Relaxed structures from a DFT study of these cases:
- butylsilane adsorbed on bare W(110)
- the reaction SiH3(nBu) → SiH2(nBu)* + H* (SiH3(nBu) = butylsilane) on bare W(110)
- the reaction SiH3(nBu) → C4H11Si* + H* (by C-H scission; SiH3(nBu) = butylsilane) on bare W(110)

They can include metastable forms and reference structures, such as a clean host or a free molecule. Learned potentials proposed many of the starting structures, and made any amorphous part.

A slab (C4H12SiW64), relaxed in r2SCAN+rVV10 with the first 32 atoms held:
81
Lattice="10.9511 0 0 -3.6504 10.3248 0 0 0 30" pbc="T T F"
W 0.913 1.291 6
W 3.65 1.291 6
W 6.388 1.291 6
W 9.126 1.291 6
W 0 3.872 6
W 2.738 3.872 6
W 5.476 3.872 6
W 8.213 3.872 6
W -0.913 6.453 6
W 1.825 6.453 6
W 4.563 6.453 6
W 7.301 6.453 6
W -1.825 9.034 6
W 0.913 9.034 6
W 3.65 9.034 6
W 6.388 9.034 6
W 0 0 8.235
W 2.738 0 8.235
W 5.476 0 8.235
W 8.213 0 8.235
W -0.913 2.581 8.235
W 1.825 2.581 8.235
W 4.563 2.581 8.235
W 7.301 2.581 8.235
W -1.825 5.162 8.235
W 0.913 5.162 8.235
W 3.65 5.162 8.235
W 6.388 5.162 8.235
W -2.738 7.744 8.235
W 0 7.744 8.235
W 2.738 7.744 8.235
W 5.476 7.744 8.235
W 0.904 1.27 10.457
W 3.644 1.296 10.486
W 6.382 1.295 10.479
W 9.118 1.292 10.481
W 0.002 3.86 10.48
W 2.73 3.876 10.463
W 5.468 3.875 10.487
W 8.211 3.873 10.473
W -0.902 6.446 10.485
W 1.837 6.454 10.482
W 4.581 6.468 10.455
W 7.307 6.45 10.476
W -1.82 9.03 10.477
W 0.911 9.035 10.474
W 3.646 9.04 10.482
W 6.39 9.034 10.486
W 5.47 0.011 12.64
W 8.209 0.002 12.647
W 7.292 2.584 12.645
W 10.015 2.58 12.625
W 6.415 5.163 12.642
W -2.734 7.74 12.643
W 5.48 7.749 12.626
W 2.729 7.765 12.629
W -0.902 10.305 12.641
W 7.298 10.322 12.628
W 1.814 2.548 12.676
W 4.577 2.577 12.68
W 0.852 5.196 12.722
W 3.686 5.192 12.673
W 9.114 5.161 12.654
W -0.004 7.755 12.655
H 3.51 5.527 14.427
H 1.655 2.567 14.476
Si 2.405 4.136 14.544
H 0.971 5.115 14.567
H 4.611 2.382 15.12
H 6.847 3.065 16.007
H 6.613 1.32 16.122
C 4.778 2.474 16.216
H 4.841 4.615 16.233
C 2.759 4.045 16.387
C 6.258 2.282 16.494
H 4.188 1.657 16.647
C 4.246 3.817 16.691
H 2.145 3.256 16.833
H 2.428 4.994 16.821
H 6.463 2.331 17.567
H 4.407 3.897 17.772

A slab (C4H12SiW64), relaxed in r2SCAN+rVV10 with the first 32 atoms held:
81
Lattice="10.9511 0 0 -3.6504 10.3248 0 0 0 30" pbc="T T F"
W 0.913 1.291 6
W 3.65 1.291 6
W 6.388 1.291 6
W 9.126 1.291 6
W 0 3.872 6
W 2.738 3.872 6
W 5.476 3.872 6
W 8.213 3.872 6
W -0.913 6.453 6
W 1.825 6.453 6
W 4.563 6.453 6
W 7.301 6.453 6
W -1.825 9.034 6
W 0.913 9.034 6
W 3.65 9.034 6
W 6.388 9.034 6
W 0 0 8.235
W 2.738 0 8.235
W 5.476 0 8.235
W 8.213 0 8.235
W -0.913 2.581 8.235
W 1.825 2.581 8.235
W 4.563 2.581 8.235
W 7.301 2.581 8.235
W -1.825 5.162 8.235
W 0.913 5.162 8.235
W 3.65 5.162 8.235
W 6.388 5.162 8.235
W -2.738 7.744 8.235
W 0 7.744 8.235
W 2.738 7.744 8.235
W 5.476 7.744 8.235
W 0.917 1.285 10.476
W 3.647 1.292 10.474
W 6.384 1.298 10.485
W 9.127 1.29 10.486
W -0.006 3.851 10.458
W 2.732 3.876 10.484
W 5.47 3.875 10.48
W 8.206 3.874 10.485
W -0.911 6.438 10.476
W 1.818 6.46 10.463
W 4.556 6.457 10.487
W 7.298 6.455 10.474
W -1.815 9.027 10.483
W 0.927 9.038 10.478
W 3.667 9.046 10.461
W 6.394 9.032 10.476
W 5.468 0.022 12.625
W 8.215 0.003 12.631
W 1.839 2.561 12.645
W 4.557 2.597 12.649
W 7.298 2.583 12.65
W 10.037 2.578 12.628
W 9.103 5.162 12.627
W 5.497 7.738 12.646
W -3.647 10.321 12.64
W 2.732 0.015 12.653
W 0.909 5.128 12.684
W 3.666 5.154 12.661
W 6.374 5.163 12.65
W 8.197 7.743 12.653
W -0.056 7.782 12.703
W 2.767 7.76 12.697
H 0.733 5.116 14.472
H -0.012 7.766 14.52
H 2.645 7.966 14.49
Si 1.407 6.731 14.563
H -1.193 5.935 15.723
C 1.5 6.638 16.431
H 2.515 6.304 16.677
H -0.864 8.235 16.661
H 0.658 4.687 16.785
C -0.994 6.063 16.796
H 1.421 7.665 16.803
H -2.469 7.631 17.038
C 0.466 5.719 17.095
C -1.405 7.467 17.219
H -1.628 5.329 17.302
H 0.624 5.748 18.179
H -1.214 7.63 18.283

A slab (C4H12SiW64), relaxed in r2SCAN+rVV10 with the first 32 atoms held:
81
Lattice="10.9511 0 0 -3.6504 10.3248 0 0 0 30" pbc="T T F"
W 0.913 1.291 6
W 3.65 1.291 6
W 6.388 1.291 6
W 9.126 1.291 6
W 0 3.872 6
W 2.738 3.872 6
W 5.476 3.872 6
W 8.213 3.872 6
W -0.913 6.453 6
W 1.825 6.453 6
W 4.563 6.453 6
W 7.301 6.453 6
W -1.825 9.034 6
W 0.913 9.034 6
W 3.65 9.034 6
W 6.388 9.034 6
W 0 0 8.235
W 2.738 0 8.235
W 5.476 0 8.235
W 8.213 0 8.235
W -0.913 2.581 8.235
W 1.825 2.581 8.235
W 4.563 2.581 8.235
W 7.301 2.581 8.235
W -1.825 5.162 8.235
W 0.913 5.162 8.235
W 3.65 5.162 8.235
W 6.388 5.162 8.235
W -2.738 7.744 8.235
W 0 7.744 8.235
W 2.738 7.744 8.235
W 5.476 7.744 8.235
W 0.916 1.287 10.477
W 3.646 1.293 10.475
W 6.384 1.297 10.484
W 9.126 1.291 10.487
W -0.006 3.853 10.461
W 2.731 3.877 10.487
W 5.472 3.874 10.478
W 8.206 3.874 10.485
W -0.911 6.437 10.476
W 1.813 6.457 10.463
W 4.558 6.456 10.483
W 7.298 6.456 10.474
W -1.815 9.027 10.483
W 0.929 9.039 10.472
W 3.667 9.048 10.456
W 6.394 9.031 10.477
W 0.003 -0.001 12.64
W 5.467 0.018 12.628
W 8.213 0.003 12.627
W 1.835 2.564 12.647
W 4.559 2.591 12.649
W 7.299 2.581 12.65
W 10.036 2.582 12.632
W 6.373 5.162 12.648
W 9.106 5.163 12.624
W 5.494 7.737 12.647
W 2.728 0.019 12.652
W 0.915 5.136 12.702
W 3.673 5.141 12.651
W 2.764 7.749 12.677
W 8.194 7.747 12.653
W -0.054 7.784 12.707
H 0.834 5.156 14.515
H 2.89 7.724 14.464
H -0.134 7.783 14.511
Si 1.383 6.807 14.566
H 1.75 9.56 15.451
C 1.436 6.9 16.439
C 1.846 9.451 16.542
H 2.909 9.257 16.726
H 5.665 1.27 16.838
H 0.787 6.112 16.832
H 2.457 6.652 16.753
H -0.038 8.449 16.759
H 4.022 0.646 16.988
C 1.012 8.264 17.01
C 5.072 0.429 17.201
H 1.057 8.21 18.104
H 5.187 0.378 18.287

A slab (C4H12SiW64), relaxed in r2SCAN+rVV10 with the first 32 atoms held:
81
Lattice="10.9511 0 0 -3.6504 10.3248 0 0 0 30" pbc="T T F"
W 0.913 1.291 6
W 3.65 1.291 6
W 6.388 1.291 6
W 9.126 1.291 6
W 0 3.872 6
W 2.738 3.872 6
W 5.476 3.872 6
W 8.213 3.872 6
W -0.913 6.453 6
W 1.825 6.453 6
W 4.563 6.453 6
W 7.301 6.453 6
W -1.825 9.034 6
W 0.913 9.034 6
W 3.65 9.034 6
W 6.388 9.034 6
W 0 0 8.235
W 2.738 0 8.235
W 5.476 0 8.235
W 8.213 0 8.235
W -0.913 2.581 8.235
W 1.825 2.581 8.235
W 4.563 2.581 8.235
W 7.301 2.581 8.235
W -1.825 5.162 8.235
W 0.913 5.162 8.235
W 3.65 5.162 8.235
W 6.388 5.162 8.235
W -2.738 7.744 8.235
W 0 7.744 8.235
W 2.738 7.744 8.235
W 5.476 7.744 8.235
W 0.91 1.286 10.485
W 3.654 1.287 10.473
W 6.384 1.291 10.474
W 9.125 1.294 10.479
W -0.002 3.873 10.482
W 2.734 3.856 10.467
W 5.472 3.875 10.486
W 8.213 3.872 10.477
W 1.824 6.439 10.475
W -0.913 6.454 10.474
W 4.55 6.46 10.485
W 7.295 6.452 10.48
W -1.821 9.034 10.475
W 0.919 9.03 10.48
W 3.658 9.035 10.473
W 6.394 9.037 10.47
W 0.009 0.007 12.632
W 2.752 0.012 12.636
W 5.473 0.015 12.646
W 8.208 0.016 12.622
W 1.828 2.601 12.636
W 7.321 2.573 12.64
W 0.908 5.168 12.638
W 9.117 5.156 12.647
W -2.709 7.734 12.622
W -0.021 7.747 12.646
W -0.903 2.587 12.651
W 4.572 2.569 12.658
W 6.416 5.14 12.662
W 3.643 5.153 12.694
W 2.691 7.78 12.699
W 5.507 7.771 12.676
H 4.899 4.202 13.755
H 2.703 7.945 14.562
H 6.296 7.993 14.58
Si 3.911 6.795 14.69
H 4.465 9.764 15.196
C 5.423 7.824 15.29
H 6.963 10.081 15.292
C 5.103 9.19 15.895
H 9.098 1.631 15.958
H 3.426 6.156 15.951
H 5.923 7.166 16.012
C 6.349 10.008 16.211
C 9.68 1.083 16.706
H 4.493 9.068 16.799
H -0.361 1.652 16.902
H 6.971 9.469 16.934
H 9.094 1.05 17.628

A slab (C4H12SiW64), relaxed in r2SCAN+rVV10 with the first 32 atoms held:
81
Lattice="10.9511 0 0 -3.6504 10.3248 0 0 0 30" pbc="T T F"
W 0.913 1.291 6
W 3.65 1.291 6
W 6.388 1.291 6
W 9.126 1.291 6
W 0 3.872 6
W 2.738 3.872 6
W 5.476 3.872 6
W 8.213 3.872 6
W -0.913 6.453 6
W 1.825 6.453 6
W 4.563 6.453 6
W 7.301 6.453 6
W -1.825 9.034 6
W 0.913 9.034 6
W 3.65 9.034 6
W 6.388 9.034 6
W 0 0 8.235
W 2.738 0 8.235
W 5.476 0 8.235
W 8.213 0 8.235
W -0.913 2.581 8.235
W 1.825 2.581 8.235
W 4.563 2.581 8.235
W 7.301 2.581 8.235
W -1.825 5.162 8.235
W 0.913 5.162 8.235
W 3.65 5.162 8.235
W 6.388 5.162 8.235
W -2.738 7.744 8.235
W 0 7.744 8.235
W 2.738 7.744 8.235
W 5.476 7.744 8.235
W 0.912 1.291 10.478
W 3.65 1.291 10.48
W 6.387 1.292 10.479
W 9.126 1.29 10.475
W 0.001 3.872 10.475
W 2.74 3.869 10.478
W 5.476 3.871 10.478
W 8.214 3.872 10.477
W -0.912 6.452 10.481
W 1.824 6.453 10.476
W 4.562 6.454 10.475
W 7.3 6.452 10.48
W -1.825 9.035 10.482
W 0.914 9.033 10.48
W 3.651 9.034 10.475
W 6.388 9.034 10.479
W -0.909 2.579 12.639
W 1.814 2.579 12.636
W 7.317 2.574 12.635
W -1.817 5.165 12.637
W 0.916 5.162 12.643
W 3.644 5.173 12.628
W 6.387 5.17 12.641
W -2.736 7.747 12.644
W -0.001 7.743 12.645
W 2.738 7.743 12.643
W 5.474 7.75 12.638
W -0.916 10.318 12.641
W 1.825 10.311 12.63
W 4.562 10.321 12.641
W 7.299 10.324 12.642
W 4.563 2.584 12.662
H 4.579 3.194 14.812
H 7.061 2.609 15.127
H 6.342 4.996 15.075
H 4.879 1.56 15.496
H 8.779 4.442 15.55
C 4.971 2.632 15.701
C 6.423 3.024 15.939
C 6.668 4.522 16.029
C 8.117 4.878 16.307
H 8.272 5.957 16.306
H 2.422 2.418 16.71
H 6.796 2.534 16.847
H 6.012 4.97 16.783
Si 3.715 3.067 17.038
H 3.509 4.535 17.119
H 8.433 4.487 17.278
H 4.201 2.579 18.355

A slab (C4H12SiW64), relaxed in r2SCAN+rVV10 with the first 32 atoms held:
81
Lattice="10.9511 0 0 -3.6504 10.3248 0 0 0 30" pbc="T T F"
W 0.913 1.291 6
W 3.65 1.291 6
W 6.388 1.291 6
W 9.126 1.291 6
W 0 3.872 6
W 2.738 3.872 6
W 5.476 3.872 6
W 8.213 3.872 6
W -0.913 6.453 6
W 1.825 6.453 6
W 4.563 6.453 6
W 7.301 6.453 6
W -1.825 9.034 6
W 0.913 9.034 6
W 3.65 9.034 6
W 6.388 9.034 6
W 0 0 8.235
W 2.738 0 8.235
W 5.476 0 8.235
W 8.213 0 8.235
W -0.913 2.581 8.235
W 1.825 2.581 8.235
W 4.563 2.581 8.235
W 7.301 2.581 8.235
W -1.825 5.162 8.235
W 0.913 5.162 8.235
W 3.65 5.162 8.235
W 6.388 5.162 8.235
W -2.738 7.744 8.235
W 0 7.744 8.235
W 2.738 7.744 8.235
W 5.476 7.744 8.235
W 0.913 1.284 10.475
W 3.648 1.296 10.482
W 6.388 1.29 10.477
W 9.122 1.289 10.478
W -0.001 3.865 10.472
W 2.725 3.878 10.485
W 5.471 3.874 10.486
W 8.211 3.874 10.474
W -0.905 6.448 10.483
W 1.837 6.456 10.478
W 4.58 6.465 10.459
W 7.307 6.451 10.473
W -1.823 9.031 10.478
W 0.911 9.034 10.474
W 3.648 9.034 10.479
W 6.393 9.04 10.483
W 5.484 0.002 12.641
W 7.317 2.563 12.642
W 10.021 2.573 12.62
W 9.113 5.155 12.648
W 2.731 7.746 12.638
W 5.459 7.735 12.63
W 8.203 7.724 12.638
W -0.009 7.757 12.644
W -0.902 10.307 12.635
W 4.563 10.313 12.65
W 7.296 10.313 12.631
W 1.802 2.56 12.673
W 4.588 2.555 12.658
W 0.864 5.185 12.71
W 3.66 5.171 12.686
W 6.404 5.157 12.658
H 4.959 4.314 13.755
H 0.745 5.122 14.574
H 1.683 1.962 14.665
Si 2.297 4.538 14.74
H 4.235 2.321 15.236
H 2.949 0.158 15.257
C 2.109 2.743 15.367
H 5.387 0.201 15.802
C 3.395 2.145 15.937
H 2.581 5.29 16.003
H 1.309 2.765 16.118
C 3.306 0.647 16.185
C 4.635 0.028 16.581
H 0.898 9.275 16.722
H 2.534 0.44 16.934
H 3.676 2.671 16.857
H 5.015 0.466 17.507

A slab (C4H12SiW64), relaxed in r2SCAN+rVV10 with the first 32 atoms held:
81
Lattice="10.9511 0 0 -3.6504 10.3248 0 0 0 30" pbc="T T F"
W 0.913 1.291 6
W 3.65 1.291 6
W 6.388 1.291 6
W 9.126 1.291 6
W 0 3.872 6
W 2.738 3.872 6
W 5.476 3.872 6
W 8.213 3.872 6
W -0.913 6.453 6
W 1.825 6.453 6
W 4.563 6.453 6
W 7.301 6.453 6
W -1.825 9.034 6
W 0.913 9.034 6
W 3.65 9.034 6
W 6.388 9.034 6
W 0 0 8.235
W 2.738 0 8.235
W 5.476 0 8.235
W 8.213 0 8.235
W -0.913 2.581 8.235
W 1.825 2.581 8.235
W 4.563 2.581 8.235
W 7.301 2.581 8.235
W -1.825 5.162 8.235
W 0.913 5.162 8.235
W 3.65 5.162 8.235
W 6.388 5.162 8.235
W -2.738 7.744 8.235
W 0 7.744 8.235
W 2.738 7.744 8.235
W 5.476 7.744 8.235
W 0.924 1.286 10.486
W 3.665 1.286 10.467
W 6.393 1.302 10.477
W 9.13 1.287 10.475
W 0.008 3.869 10.48
W 2.739 3.872 10.485
W 5.486 3.895 10.456
W 8.222 3.869 10.482
W -0.909 6.446 10.481
W 1.827 6.455 10.474
W 4.558 6.456 10.478
W 7.306 6.455 10.482
W -1.843 9.02 10.454
W 0.901 9.036 10.483
W 3.639 9.043 10.489
W 6.38 9.035 10.475
W 10.93 0 12.643
W -0.889 2.577 12.646
W 7.34 2.56 12.638
W 6.396 5.143 12.647
W 0.921 5.153 12.646
W 0.005 7.722 12.625
W 5.463 7.74 12.638
W 8.207 7.727 12.62
W 1.825 2.6 12.669
W 4.597 2.615 12.659
W 9.119 5.146 12.65
W 3.626 5.181 12.657
W 2.738 7.735 12.654
W -0.945 10.305 12.67
W 1.876 10.301 12.749
W 4.586 10.317 12.658
H 4.909 4.262 13.747
Si 4.043 1.061 14.526
H -0.917 10.292 14.502
H 1.725 10.257 14.585
H 2.102 2.678 15.62
C 3.841 1.554 16.319
H 2.611 4.992 16.362
C 2.461 2.194 16.544
H 4.645 2.269 16.525
H 1.736 1.405 16.761
H 4.172 4.382 16.901
H 3.993 0.7 16.984
C 3.137 4.548 17.211
C 2.456 3.255 17.645
H 1.42 3.47 17.921
H 3.152 5.282 18.018
H 2.941 2.85 18.539
